Relaxed surfaces of Zr3C7Ta6SnPb (P3m1)

Miller indices refer to the conventional cell with roughly a = 3.2 Å, c = 28.2 Å. A slab's termination, or an adsorbate's site, needn't be the most stable one. Unless it was free, the lattice is the bulk crystal's, which may come from another functional.

A (0001) slab (7 C, 1 Pb, 1 Sn, 6 Ta and 3 Zr atoms), relaxed in r2SCAN with the first 12 atoms held:
18
Lattice="3.209 0 0 -1.6045 2.7791 0 0 0 40.5603" pbc="T T F"
Ta 0 1.853 12.684
C 0 0 14.009
Ta 1.605 0.926 15.307
C 0 1.853 16.577
Ta 0 0 17.761
Ta 1.605 0.926 20.203
C 0 1.853 21.364
Ta 0 0 22.655
C 1.605 0.926 23.929
Zr 0 1.853 25.325
C 0 0 26.715
Ta 1.605 0.926 28.002
Pb 0 1.853 7.412
Zr 0 0 10.145
C 1.605 0.926 11.454
C 0 1.853 29.261
Zr 0 0 30.555
Sn 1.605 0.926 33.183

A (10-13) slab (28 C, 4 Pb, 4 Sn, 24 Ta and 12 Zr atoms), relaxed in r2SCAN with the first 26 atoms held:
72
Lattice="3.209 0 0 1.6045 29.6668 0 0 0 25.5523" pbc="T T F"
Ta 1.605 9.646 10.87
C 1.605 16.502 10.947
C 3.209 0.568 11.107
C 3.209 8.147 11.396
Ta 3.209 15.038 11.484
Ta 3.209 28.702 11.624
Ta 1.605 6.772 11.959
C 1.605 13.543 12.011
Ta 3.209 4.168 12.162
C 1.605 27.267 12.169
Zr 3.209 11.948 12.509
C 1.605 2.771 12.718
Zr 3.209 25.736 12.686
Pb 1.605 22.946 12.834
Sn 3.209 19.892 12.905
C 1.605 10.348 13.006
Zr 1.605 17.236 13.093
Ta 3.209 1.292 13.25
Ta 3.209 8.865 13.537
C 3.209 15.721 13.614
C 3.209 29.453 13.775
C 1.605 7.366 14.063
Ta 1.605 14.257 14.151
Ta 1.605 27.921 14.291
Ta 3.209 5.991 14.626
C 3.209 12.762 14.678
Pb 1.605 24.259 6.951
Sn 3.209 21.38 7.201
C 1.605 11.571 7.801
Zr 1.605 18.729 7.759
Ta 3.209 2.773 8.184
C 3.209 17.274 8.213
Ta 3.209 10.434 8.311
C 1.605 1.41 8.421
C 1.605 8.754 8.765
Ta 1.605 15.879 8.967
Ta 1.605 29.622 9.142
C 3.209 14.42 9.31
Ta 3.209 7.527 9.361
C 3.209 28.126 9.39
Ta 1.605 4.975 9.622
Zr 1.605 12.778 9.637
Pb 3.209 23.829 9.886
Zr 1.605 26.658 9.885
C 3.209 3.577 10.097
Sn 1.605 20.756 10.065
C 3.209 11.116 10.297
Zr 3.209 18.105 10.443
Ta 1.605 2.107 10.646
Ta 1.605 3.461 14.762
C 3.209 26.466 14.834
Zr 1.605 11.087 15.14
C 3.209 2.037 15.318
Zr 1.605 24.898 15.439
C 3.209 9.578 15.719
Sn 1.605 18.963 15.729
Zr 3.209 16.322 15.853
Ta 1.605 0.482 15.974
Ta 1.605 8.076 16.136
Pb 3.209 22.082 16.181
C 1.605 14.853 16.382
C 1.605 28.701 16.4
Ta 3.209 13.355 16.658
C 3.209 6.65 16.792
Ta 3.209 27.236 16.788
Ta 1.605 5.273 17.08
Ta 3.209 2.671 17.339
C 1.605 11.92 17.372
C 1.605 25.912 17.615
C 1.605 1.521 17.8
Zr 3.209 10.44 17.773
Zr 3.209 24.543 18.12

A (10-11) slab (28 C, 4 Pb, 4 Sn, 24 Ta and 12 Zr atoms), relaxed in r2SCAN with the first 47 atoms held:
72
Lattice="3.209 0 0 1.6045 28.6065 0 0 0 30.9566" pbc="T T F"
C 1.605 18.373 11.74
Ta 3.209 9.273 11.783
C 1.605 3.019 12.103
C 3.209 12.982 12.145
Ta 1.605 6.752 12.468
Ta 3.209 17.035 12.541
Ta 3.209 1.61 12.896
Ta 1.605 11.624 12.943
Sn 3.209 22.069 13.032
C 3.209 5.484 13.275
C 1.605 15.664 13.338
C 1.605 0.302 13.699
C 3.209 10.249 13.74
Zr 1.605 19.495 13.711
Ta 1.605 4.13 14.073
Zr 3.209 14.191 14.124
Ta 1.605 9.003 14.549
C 3.209 18.103 14.506
Zr 1.605 27.5 14.493
C 3.209 2.749 14.869
C 1.605 12.712 14.911
Ta 3.209 6.482 15.234
Pb 3.209 24.787 15.159
Ta 1.605 16.765 15.307
Ta 1.605 1.34 15.662
Ta 3.209 11.354 15.709
Sn 1.605 21.799 15.798
C 1.605 5.214 16.041
C 3.209 15.394 16.103
C 3.209 0.032 16.465
C 1.605 9.979 16.506
Zr 3.209 19.225 16.477
Ta 3.209 3.86 16.839
Zr 1.605 13.921 16.89
Ta 3.209 8.733 17.315
C 1.605 17.833 17.272
Zr 3.209 27.23 17.259
C 1.605 2.479 17.635
C 3.209 12.442 17.677
Pb 1.605 24.517 17.925
Ta 1.605 6.212 18
Ta 3.209 16.495 18.072
Ta 3.209 1.07 18.428
Ta 1.605 11.084 18.475
C 3.209 4.944 18.807
C 1.605 15.124 18.869
C 3.209 28.368 19.231
Sn 3.209 22.076 6.779
Zr 1.605 19.68 8.033
C 3.209 18.475 8.9
C 1.605 12.971 9.576
Sn 1.605 22.314 9.639
Ta 1.605 17.313 9.944
Ta 3.209 6.903 10.037
Ta 3.209 11.954 10.289
C 1.605 5.65 10.484
C 3.209 15.98 10.547
Zr 3.209 19.808 10.875
C 1.605 10.425 11.046
Zr 1.605 14.461 11.196
Ta 3.209 4.381 11.492
C 3.209 9.774 19.345
Ta 1.605 3.527 19.428
Zr 3.209 13.707 19.544
Ta 1.605 8.495 19.771
Zr 1.605 27.012 20.157
C 3.209 2.33 20.366
Ta 1.605 0.951 20.993
Pb 3.209 24.426 21.459
C 1.605 28.435 22.07
Zr 3.209 27.256 22.971
Pb 1.605 24.922 24.505

A (10-12) slab (28 C, 4 Pb, 4 Sn, 24 Ta and 12 Zr atoms), relaxed in r2SCAN with the first 28 atoms held:
72
Lattice="3.209 0 0 0 29.0087 0 0 0 25.8159" pbc="T T F"
C 0 18.03 10.886
C 0 28.862 11.113
C 1.605 5.053 11.184
Ta 0 11.196 11.44
Ta 1.605 16.622 11.555
Zr 1.605 27.385 11.769
Ta 0 3.629 11.85
C 1.605 9.752 12.102
C 0 15.181 12.218
Pb 0 24.62 12.173
C 1.605 2.178 12.511
Sn 1.605 21.586 12.524
Ta 0 8.434 12.788
Zr 1.605 13.639 12.861
Zr 0 18.958 12.955
Ta 0 0.7 13.166
Ta 1.605 5.86 13.23
C 0 12.092 13.502
C 1.605 17.497 13.614
C 1.605 28.33 13.841
C 0 4.521 13.912
Ta 1.605 10.664 14.168
Ta 0 16.089 14.283
Zr 0 26.852 14.496
Ta 1.605 3.096 14.578
C 0 9.219 14.829
C 1.605 14.649 14.945
Pb 1.605 24.088 14.901
Zr 0 19.805 7.476
Ta 0 1.866 8.014
Ta 1.605 6.856 8.135
C 1.605 18.476 8.085
C 0 12.864 8.201
C 1.605 0.502 8.3
C 0 5.572 8.477
Ta 1.605 11.777 8.812
Ta 0 17.187 8.992
Zr 0 28.04 8.972
Pb 1.605 25.32 9.117
Ta 1.605 4.219 9.22
Sn 0 22.193 9.314
C 0 10.185 9.435
C 1.605 15.785 9.47
C 0 2.721 9.856
Zr 0 14.202 9.948
Ta 1.605 8.952 10.061
Zr 1.605 19.586 10.198
Ta 1.605 1.262 10.525
Ta 0 6.421 10.62
C 1.605 12.607 10.739
C 0 1.635 15.231
Ta 1.605 7.866 15.4
Sn 0 20.995 15.411
Zr 0 13.018 15.559
Zr 1.605 18.304 15.837
Ta 1.605 0.152 16.015
Ta 0 5.313 15.982
C 1.605 11.56 16.267
C 0 16.868 16.451
C 1.605 4.055 16.596
C 0 27.731 16.628
Ta 0 10.088 16.796
Ta 1.605 15.407 16.864
Ta 0 2.443 17.147
Zr 1.605 26.352 17.231
C 1.605 8.714 17.547
C 0 14.045 17.706
C 1.605 1.324 17.75
Ta 0 7.429 17.882
Sn 1.605 20.804 18.137
Pb 0 23.679 18.054
Zr 1.605 12.608 18.234
